Relaxed surfaces of Ba8HfTi7O24 (I4mm)

Miller indices refer to the conventional cell with roughly a = 8.1 Å, c = 16.8 Å. A slab's termination, or an adsorbate's site, needn't be the most stable one. Unless it was free, the lattice is the bulk crystal's, which may come from another functional.

A (100) slab (24 Ba, 3 Hf, 72 O and 21 Ti atoms), relaxed in r2SCAN with the first 40 atoms held:
120
Lattice="7.9677 0 0 0 16.4601 0 0 0 25.8306" pbc="T T F"
O 0 1.989 11.943
O 3.984 1.952 11.884
Ba 1.978 4.151 11.941
Ba 5.989 4.151 11.941
O 0 6.095 11.942
O 3.984 6.094 11.943
Ba 1.952 16.45 11.915
Ba 6.015 16.45 11.915
Ba 2.032 8.22 11.995
Ba 5.936 8.22 11.995
O 0 10.182 12.026
O 3.984 10.219 11.967
Ba 2.005 12.381 11.968
Ba 5.962 12.381 11.968
O 0 14.324 11.967
O 3.984 14.325 11.967
O 1.921 1.952 13.947
O 6.047 1.952 13.947
Hf 3.984 2.065 13.947
Ti 0 2.166 13.947
O 0 3.968 13.947
O 3.984 4.083 13.947
O 1.98 6.094 13.947
O 5.988 6.094 13.947
Ti 3.984 6.189 13.947
Ti 0 6.261 13.947
O 0 8.048 13.947
O 3.984 8.035 13.947
O 2.004 10.219 13.947
O 5.964 10.219 13.947
Ti 0 10.396 13.947
Ti 3.984 10.393 13.947
O 0 12.198 13.947
O 3.984 12.205 13.947
O 2.004 14.325 13.947
O 5.963 14.325 13.947
Ti 0 14.491 13.947
Ti 3.984 14.485 13.947
O 0 16.278 13.947
O 3.984 16.315 13.947
O 0 10.192 7.866
O 0 1.984 8.007
O 3.984 1.968 7.992
O 0 6.084 8.01
O 3.984 6.087 8
Ba 2.02 8.216 8.017
Ba 5.948 8.216 8.017
O 3.984 10.207 7.995
Ba 2.002 12.385 8.025
Ba 5.966 12.385 8.025
O 0 14.348 7.989
O 3.984 14.309 8.002
Ba 1.982 0.031 8.055
Ba 5.986 0.031 8.055
Ba 1.993 4.121 8.054
Ba 5.975 4.121 8.054
O 1.989 1.998 9.906
O 5.979 1.998 9.906
Ti 0 2.119 9.904
Ti 3.984 2.129 9.888
O 0 4.008 9.907
O 3.984 3.995 9.898
O 1.988 6.097 9.916
O 5.98 6.097 9.916
Ti 0 6.207 9.896
Ti 3.984 6.236 9.902
O 0 8.106 9.897
O 3.984 8.089 9.901
O 2.052 10.192 9.918
O 5.916 10.192 9.918
Hf 0 10.279 9.902
Ti 3.984 10.37 9.886
O 3.984 12.235 9.902
O 0 12.326 9.891
O 1.997 14.347 9.914
O 5.971 14.347 9.914
Ti 0 14.429 9.875
Ti 3.984 14.476 9.888
O 0 16.348 9.907
O 3.984 16.336 9.895
O 0 14.309 15.949
O 3.984 14.338 15.936
O 0 1.989 15.989
O 3.984 1.981 16.035
O 0 6.099 15.969
O 3.984 6.073 15.975
Ba 2.024 8.215 16.023
Ba 5.944 8.215 16.023
O 0 10.199 15.97
O 3.984 10.209 15.958
Ba 1.991 12.364 16.035
Ba 5.977 12.364 16.035
Ba 1.989 4.116 16.069
Ba 5.978 4.116 16.069
Ba 1.96 16.438 16.11
Ba 6.007 16.438 16.11
Ti 0 2.152 17.848
Ti 0 6.24 17.82
Ti 3.984 6.226 17.834
Ti 3.984 10.413 17.828
Ti 0 14.404 17.827
Ti 3.984 14.483 17.814
Ti 3.984 2.133 17.889
O 0 3.924 17.938
O 1.967 6.045 17.948
O 6 6.045 17.948
O 3.984 7.969 17.927
O 3.984 12.177 17.894
O 2.02 14.283 17.918
O 5.948 14.283 17.918
O 3.984 16.257 17.936
O 1.983 1.943 17.993
O 5.984 1.943 17.993
O 3.984 3.902 17.973
O 0 8.042 17.954
O 2.076 10.148 18.037
O 5.892 10.148 18.037
Hf 0 10.302 17.952
O 0 12.271 17.968
O 0 16.194 17.95

A (110) slab (16 Ba, 2 Hf, 48 O and 14 Ti atoms), relaxed in r2SCAN with the first 32 atoms held:
80
Lattice="9.9737 0 0 -3.6086 9.298 0 0 0 27.0511" pbc="T T F"
O 9.813 0.11 12.117
Ti 8.289 1.153 12.117
Ba 1.551 2.284 12.117
O 6.551 2.343 12.117
Hf 4.887 3.483 12.117
Ba -1.764 4.644 12.117
O 3.063 4.731 12.117
Ti 1.553 5.765 12.117
Ba 4.797 7.026 12.117
O -0.328 7.052 12.117
Ti -1.824 8.076 12.117
Ba 1.397 9.262 12.117
O 2.432 0.032 13.517
O 7.411 0.037 13.534
O 9.012 2.376 13.534
O 0.63 4.7 13.517
O 2.211 7.01 13.517
O 7.216 7.019 13.517
O 3.969 2.343 13.576
O 5.617 4.75 13.576
Ba 9.965 0.006 14.878
O 4.866 0.083 14.934
Ti 3.378 1.101 14.934
O 1.441 2.427 14.934
Ti -0.033 3.437 14.934
O 8.048 4.732 14.934
Ti 6.561 5.75 14.934
Ba -0.183 6.953 14.915
O 4.624 7.076 14.934
Ti 3.149 8.086 14.934
Ba 6.608 2.304 14.953
Ba 3.174 4.655 14.99
Ba -0.254 7.001 7.928
O 2.502 0.269 7.983
O 0.541 4.531 7.989
O 7.02 6.868 7.983
O 2.337 7.155 7.989
Ba 3.051 4.739 9.049
Ba -3.52 9.237 9.18
O 4.948 0.109 9.321
O 8.053 4.645 9.321
Ti 3.266 0.917 9.413
Ba 6.585 2.32 9.422
O 1.437 2.408 9.407
Ti 0.039 3.643 9.416
Ti 6.692 5.922 9.413
O 4.64 7.088 9.407
Ti 2.983 7.943 9.416
O 4.038 2.425 10.502
O 5.566 4.656 10.502
O 7.417 0.128 10.62
O 8.929 2.337 10.62
O 2.398 0.023 10.763
O 0.673 4.706 10.776
O 2.221 6.968 10.776
O 7.211 7.054 10.763
O 3.947 2.377 16.239
O 5.578 4.758 16.239
O -0.88 2.412 16.263
O 3.798 9.246 16.263
O 2.519 0.022 16.444
O 7.256 6.942 16.444
O 0.563 4.74 16.459
O 2.15 7.058 16.459
Ti 1.211 5.999 17.601
O 6.597 2.311 17.697
Hf -1.924 8.145 17.673
Ti 5.07 3.357 17.911
Ba 5.151 0.162 17.993
Ti 8.344 1.116 18.036
Ba 1.596 2.5 17.965
Ba 8.078 4.437 17.993
Ba 4.612 6.905 17.965
O -3.509 9.23 18.011
O -0.288 7.025 18.293
O 2.414 5.175 18.514
O 4.013 2.309 18.886
O 5.664 4.722 18.886
O -0.845 2.363 19.007
O 3.857 9.231 19.007

A (100) slab (40 Ba, 5 Hf, 120 O and 35 Ti atoms), relaxed in r2SCAN with the first 80 atoms held:
200
Lattice="7.9677 0 0 0 16.4601 0 0 0 33.7983" pbc="T T F"
O 1.921 1.952 13.947
O 6.047 1.952 13.947
Hf 3.984 2.065 13.947
Ti 0 2.166 13.947
O 0 3.968 13.947
O 3.984 4.083 13.947
O 1.98 6.094 13.947
O 5.988 6.094 13.947
Ti 3.984 6.189 13.947
Ti 0 6.261 13.947
O 0 8.048 13.947
O 3.984 8.035 13.947
O 2.004 10.219 13.947
O 5.964 10.219 13.947
Ti 0 10.396 13.947
Ti 3.984 10.393 13.947
O 0 12.198 13.947
O 3.984 12.205 13.947
O 2.004 14.325 13.947
O 5.963 14.325 13.947
Ti 0 14.491 13.947
Ti 3.984 14.485 13.947
O 0 16.278 13.947
O 3.984 16.315 13.947
Ba 2.032 8.22 15.899
Ba 5.936 8.22 15.899
O 0 10.182 15.868
O 3.984 10.219 15.927
Ba 2.005 12.381 15.925
Ba 5.962 12.381 15.925
O 0 14.324 15.927
O 3.984 14.325 15.926
O 0 1.989 15.95
O 3.984 1.952 16.01
Ba 1.978 4.151 15.952
Ba 5.989 4.151 15.952
O 0 6.095 15.951
O 3.984 6.094 15.951
Ba 1.952 16.45 15.978
Ba 6.015 16.45 15.978
O 1.98 1.989 17.931
O 5.988 1.989 17.931
Ti 0 2.163 17.931
Ti 3.984 2.166 17.931
O 0 3.975 17.931
O 3.984 3.968 17.931
O 1.98 6.095 17.931
O 5.988 6.095 17.931
Ti 0 6.255 17.931
Ti 3.984 6.261 17.931
O 3.984 8.048 17.931
O 0 8.085 17.931
O 2.063 10.182 17.931
O 5.905 10.182 17.931
Hf 0 10.295 17.931
Ti 3.984 10.396 17.931
O 3.984 12.198 17.931
O 0 12.313 17.931
O 2.004 14.324 17.931
O 5.964 14.324 17.931
Ti 0 14.419 17.931
Ti 3.984 14.491 17.931
O 0 16.265 17.931
O 3.984 16.278 17.931
O 0 1.989 19.911
O 3.984 1.952 19.852
Ba 1.978 4.151 19.909
Ba 5.989 4.151 19.909
O 0 6.095 19.91
O 3.984 6.094 19.91
O 3.984 10.219 19.934
Ba 2.005 12.381 19.936
Ba 5.962 12.381 19.936
O 0 14.324 19.935
O 3.984 14.325 19.935
Ba 1.952 16.45 19.883
Ba 6.015 16.45 19.883
Ba 2.032 8.22 19.962
Ba 5.936 8.22 19.962
O 0 10.182 19.993
O 0 10.19 7.857
O 0 1.983 8.009
O 3.984 1.965 7.99
O 0 6.079 8.011
O 3.984 6.086 8
Ba 2.02 8.216 8.016
Ba 5.947 8.216 8.016
O 3.984 10.208 7.993
Ba 2.003 12.382 8.024
Ba 5.965 12.382 8.024
O 3.984 14.309 8
O 0 14.354 7.988
Ba 1.981 0.032 8.057
Ba 5.987 0.032 8.057
Ba 1.992 4.119 8.056
Ba 5.975 4.119 8.056
O 1.989 1.995 9.908
O 5.979 1.995 9.908
Ti 0 2.116 9.906
Ti 3.984 2.128 9.885
O 0 4.006 9.912
O 3.984 3.994 9.898
O 1.987 6.093 9.92
O 5.981 6.093 9.92
Ti 0 6.203 9.895
Ti 3.984 6.233 9.901
O 0 8.103 9.897
O 3.984 8.087 9.903
O 2.053 10.19 9.913
O 5.915 10.19 9.913
Hf 0 10.28 9.898
Ti 3.984 10.368 9.886
O 3.984 12.235 9.905
O 0 12.329 9.886
O 1.997 14.345 9.916
O 5.97 14.345 9.916
Ti 0 14.43 9.871
Ti 3.984 14.475 9.883
O 0 16.347 9.914
O 3.984 16.334 9.897
O 0 1.991 11.939
O 3.984 1.962 11.874
O 0 6.092 11.948
O 3.984 6.094 11.937
Ba 1.957 16.437 11.932
Ba 6.011 16.437 11.932
Ba 1.98 4.142 11.953
Ba 5.988 4.142 11.953
Ba 2.027 8.214 11.998
Ba 5.94 8.214 11.998
O 0 10.194 11.999
O 3.984 10.219 11.964
Ba 2.006 12.379 11.974
Ba 5.962 12.379 11.974
O 0 14.33 11.967
O 3.984 14.332 11.964
O 1.922 1.948 21.922
O 6.045 1.948 21.922
Hf 3.984 2.064 21.915
Ti 0 2.16 21.885
O 0 3.971 21.915
O 3.984 4.077 21.905
O 1.978 6.092 21.912
O 5.99 6.092 21.912
Ti 3.984 6.188 21.896
Ti 0 6.262 21.894
O 3.984 8.042 21.923
O 0 8.064 21.925
O 1.998 10.197 21.935
O 5.97 10.197 21.935
Ti 0 10.374 21.926
Ti 3.984 10.379 21.897
O 0 12.178 21.924
O 3.984 12.193 21.917
O 2 14.319 21.906
O 5.968 14.319 21.906
Ti 0 14.503 21.901
Ti 3.984 14.491 21.901
O 0 16.297 21.913
O 3.984 16.327 21.91
O 0 6.099 23.923
O 3.984 6.067 23.928
O 0 10.193 23.943
O 3.984 10.208 23.922
O 0 14.313 23.896
O 3.984 14.339 23.88
O 0 1.989 23.954
O 3.984 1.984 23.999
Ba 1.986 4.114 24.025
Ba 5.982 4.114 24.025
Ba 2.025 8.211 23.993
Ba 5.942 8.211 23.993
Ba 1.99 12.357 23.989
Ba 5.978 12.357 23.989
Ba 1.959 16.442 24.078
Ba 6.008 16.442 24.078
Ti 0 2.156 25.808
Ti 0 6.235 25.776
Ti 3.984 6.218 25.79
Ti 3.984 10.416 25.788
O 3.984 12.183 25.85
Ti 0 14.398 25.78
Ti 3.984 14.475 25.765
Ti 3.984 2.139 25.854
O 0 3.927 25.899
O 3.984 3.906 25.936
O 1.967 6.039 25.903
O 6.001 6.039 25.903
O 0 8.038 25.921
O 3.984 7.959 25.889
Hf 0 10.301 25.923
O 0 12.272 25.928
O 2.02 14.278 25.865
O 5.948 14.278 25.865
O 0 16.187 25.912
O 3.984 16.247 25.894
O 1.986 1.944 25.959
O 5.982 1.944 25.959
O 2.077 10.149 26.006
O 5.891 10.149 26.006

A (101) slab (16 Ba, 2 Hf, 48 O and 14 Ti atoms), relaxed in r2SCAN with the first 40 atoms held:
80
Lattice="8.0045 0 0 -4.0022 9.1281 0 0 0 31.0376" pbc="T T F"
O 4.002 7.229 12.346
Ba 1.988 2.835 12.415
Ba 6.017 2.835 12.415
O 0 7.249 12.356
O 1.936 0 13.273
O 6.069 0 13.273
Hf 4.002 0.089 13.316
O 0 4.588 13.274
O 4.002 4.592 13.276
Ti 0 0.173 13.357
O 0 1.814 14.158
O 4.002 1.909 14.204
Ba -2.036 6.463 14.239
Ba 2.036 6.463 14.239
O 1.991 3.711 15.083
O 6.013 3.711 15.083
Ti 0 3.845 15.149
Ti 4.002 3.787 15.12
O 0 8.222 15.13
O 4.002 8.275 15.094
O 0 5.474 15.944
O 4.002 5.474 15.943
Ba 1.988 1.069 16.036
Ba 6.017 1.069 16.036
O 0 2.824 16.888
O 4.002 2.829 16.891
O -2.011 7.402 16.884
O 2.011 7.402 16.884
Ti 4.002 7.535 16.949
Ti 0 7.546 16.954
O 0 0.064 17.757
O 4.002 0.059 17.755
Ba -2.036 4.74 17.773
Ba 2.036 4.74 17.773
O 0 6.525 18.61
O 1.991 1.951 18.678
O 6.013 1.951 18.678
Ti 0 2.073 18.737
Ti 4.002 2.09 18.746
O 4.002 6.529 18.674
O 4.002 2.908 8.135
O 0 2.969 8.137
Ba 2.016 4.58 8.785
Ba 5.988 4.58 8.785
O 1.974 1.772 9.729
O 6.031 1.772 9.729
Ti 0 2.146 9.683
Ti 4.002 2.115 9.705
O 0 6.314 9.723
O 4.002 6.314 9.716
Ba -2.041 8.262 10.626
Ba 2.041 8.262 10.626
O 4.002 3.633 10.672
O 0 3.655 10.678
O 4.002 0.788 11.37
O -1.997 5.465 11.449
O 1.997 5.465 11.449
Ti 0 5.612 11.425
Ti 4.002 5.626 11.447
O 0 0.798 11.522
O 4.002 3.685 19.648
Ba -2.008 8.452 19.597
Ba 2.008 8.452 19.597
O 0 3.692 19.712
O 0 1.006 20.395
O 4.002 1.021 20.423
Hf 0 5.774 20.423
Ti 4.002 5.868 20.394
O -2.073 5.46 20.604
O 2.073 5.46 20.604
O 4.002 7.375 21.276
O 0 7.453 21.373
Ba 2.047 2.82 21.599
Ba 5.958 2.82 21.599
Ti 0 0.325 22.146
Ti 4.002 0.253 22.14
O 1.972 0.123 22.159
O 6.032 0.123 22.159
O 0 1.9 22.904
O 4.002 1.796 22.98

A (211) slab (24 Ba, 3 Hf, 72 O and 21 Ti atoms), relaxed in r2SCAN with the first 45 atoms held:
120
Lattice="9.9669 0 0 0.3243 15.079 0 0 0 27.2128" pbc="T T F"
O 8.228 1.012 11.81
Ba 3.395 1.116 11.832
O 3.406 8.552 11.81
Ba 8.53 8.663 11.855
O 2.762 13.416 12.204
Ti 0.158 2.226 12.302
O 2.599 5.9 12.271
O 7.53 5.912 12.318
Ti 5.293 9.759 12.299
O 7.74 13.437 12.27
O 1.661 3.187 12.691
Ba 1.944 10.748 12.7
O 6.811 10.729 12.692
Ba 6.737 3.227 12.761
O 5.813 0.525 13.132
O 0.778 0.567 13.107
O 0.984 8.07 13.15
O 5.972 8.078 13.138
Ti 3.521 4.376 13.173
Ti 8.651 11.906 13.169
O 5.013 5.33 13.559
Ba 0.181 5.42 13.616
O 10.177 12.882 13.564
Ba 5.337 12.952 13.592
O 4.198 2.695 14.011
O 9.186 2.692 14.025
O 4.372 10.227 14.008
O 9.339 10.232 14.01
Hf 2.013 14.034 14.031
Ti 6.911 6.544 14.05
O 8.414 7.505 14.44
Ba 3.523 7.583 14.418
O 3.355 0.021 14.462
Ba 8.316 0.063 14.479
Ti 5.075 1.121 14.908
O 2.587 4.846 14.897
O 7.586 4.841 14.895
Ti 0.307 8.694 14.921
O 2.762 12.319 14.912
O 7.74 12.38 14.88
O 6.62 2.109 15.308
O 1.799 9.649 15.308
Ba 6.933 9.752 15.329
Ba 1.777 2.22 15.353
O 5.976 6.973 15.701
O 7.854 8.854 7.607
O 0.761 1.264 7.784
Ba 10.077 7.296 8.315
Ti 6.72 8.141 8.616
O 9.236 11.555 8.605
O 9.46 4.862 8.793
O 4.424 4.738 8.888
Ti 1.939 1.025 9.006
Ba 8.484 2.015 9.064
O 3.37 2.196 9.178
Ba 3.35 9.54 9.41
O 7.628 6.964 9.543
O 2.727 14.359 9.57
O 2.475 7.111 9.706
Ti 4.962 3.318 9.757
Ti 0.338 10.989 9.811
O 7.83 14.544 9.765
Ba 1.851 4.363 9.894
O 5.977 9.161 9.916
O 2.048 11.744 9.943
O 6.764 4.1 10.023
O 0.699 9.202 9.97
Ba 7.027 12.08 9.967
O 0.886 1.531 10.473
O 5.836 1.588 10.455
Hf 8.426 5.203 10.454
Ti 3.55 13.013 10.62
O 5.14 13.815 10.831
Ba 10.135 14.099 10.922
Ba 5.077 6.382 11.037
O 10.094 6.527 10.976
O 4.427 11.185 11.167
Ti 6.703 0.135 11.269
O 9.27 3.619 11.336
O 4.207 3.763 11.391
Ti 1.827 7.36 11.446
O 9.353 11.318 11.37
O 0.903 7.123 15.683
O 6.19 14.564 15.794
Ti 8.476 3.423 15.862
Ti 3.477 10.711 15.927
O 1.163 14.506 15.866
O 10.042 4.364 16.154
O 5.241 11.886 16.237
Ba 5.138 4.426 16.386
Ba 10.186 11.919 16.351
O 4.399 9.287 16.528
O 9.229 1.625 16.599
O 9.344 9.274 16.64
O 4.12 1.534 16.68
Ti 6.681 12.892 16.781
Ti 1.76 5.463 16.864
O 3.317 6.56 17.031
Ba 3.665 13.944 17.148
Ti 0.104 0.279 17.369
O 7.571 3.605 17.372
O 2.596 3.775 17.546
Ba 8.316 6.223 17.495
O 2.775 11.315 17.484
O 7.747 11.46 17.59
Hf 5.034 7.513 17.766
O 9.127 14.225 17.779
Ba 6.606 1.209 18.069
O 6.814 8.766 18.08
Ti 8.359 9.76 18.132
O 1.734 0.819 18.214
Ti 3.152 2.145 18.194
O 0.88 6.075 18.226
O 5.935 5.948 18.343
O 5.976 13.525 18.263
Ba 1.709 8.509 18.369
Ba 5.073 10.72 18.969
O 4.118 8.529 19.198
O 4.425 2.039 19.318
O 9.475 9.601 19.418

A (110) slab (16 Ba, 2 Hf, 48 O and 14 Ti atoms), relaxed in r2SCAN with the first 32 atoms held:
80
Lattice="9.9669 0 0 -3.5385 9.3177 0 0 0 27.1062" pbc="T T F"
O 9.835 0.091 12.138
Ti 8.29 1.157 12.138
Ba 1.563 2.299 12.138
O 6.57 2.344 12.138
Hf 4.903 3.494 12.138
Ba -1.74 4.662 12.138
O 3.1 4.737 12.138
Ti 1.574 5.79 12.138
Ba 4.834 7.04 12.138
O -0.266 7.06 12.138
Ti -1.784 8.107 12.138
Ba 1.453 9.289 12.138
O 2.433 0.032 13.546
O 0.663 4.708 13.546
O 2.262 7.026 13.546
O 7.262 7.032 13.546
O 7.412 0.035 13.56
O 3.992 2.347 13.599
O 9.027 2.376 13.56
O 5.651 4.752 13.599
Ba 9.951 0.011 14.918
Ba -0.144 6.976 14.949
O 4.875 0.075 14.968
Ti 3.372 1.112 14.968
Ba 6.609 2.317 14.987
O 1.475 2.421 14.968
Ti -0.017 3.45 14.968
Ba 3.199 4.67 15.018
O 8.09 4.733 14.968
Ti 6.587 5.77 14.968
O 4.689 7.079 14.968
Ti 3.197 8.109 14.968
O 2.502 0.268 8.008
O 0.578 4.544 8.017
O 7.066 6.884 8.008
Ba -0.206 7.019 7.962
O 2.386 7.164 8.017
Ba 3.084 4.748 9.089
Ba -3.456 9.261 9.213
O 4.952 0.114 9.343
O 8.08 4.647 9.343
Ti 3.263 0.924 9.433
Ba 6.597 2.325 9.447
O 1.456 2.409 9.428
Ti 0.063 3.657 9.437
Ti 6.723 5.939 9.433
O 4.693 7.101 9.428
Ti 3.033 7.96 9.437
O 4.055 2.429 10.524
O 5.597 4.664 10.524
O 7.422 0.126 10.648
O 8.946 2.335 10.648
O 2.402 0.02 10.784
O 0.707 4.715 10.798
O 2.271 6.983 10.798
O 7.262 7.064 10.784
O -0.856 2.421 16.295
O 3.964 2.376 16.271
O 5.614 4.769 16.271
O 3.861 9.259 16.295
O 2.521 0.019 16.478
O 0.602 4.749 16.49
O 7.306 6.954 16.478
O 2.203 7.069 16.49
Ti 1.259 6.008 17.629
O 6.611 2.315 17.728
Hf -1.861 8.16 17.703
Ba 5.148 0.167 18.013
Ba 1.611 2.503 17.991
Ti 5.087 3.367 17.95
Ba 8.1 4.446 18.013
Ba 4.66 6.923 17.991
O -3.44 9.25 18.043
Ti 8.343 1.12 18.079
O -0.233 7.037 18.328
O 2.461 5.179 18.538
O 4.028 2.319 18.92
O 5.691 4.729 18.92
O -0.831 2.365 19.044
O 3.922 9.255 19.044
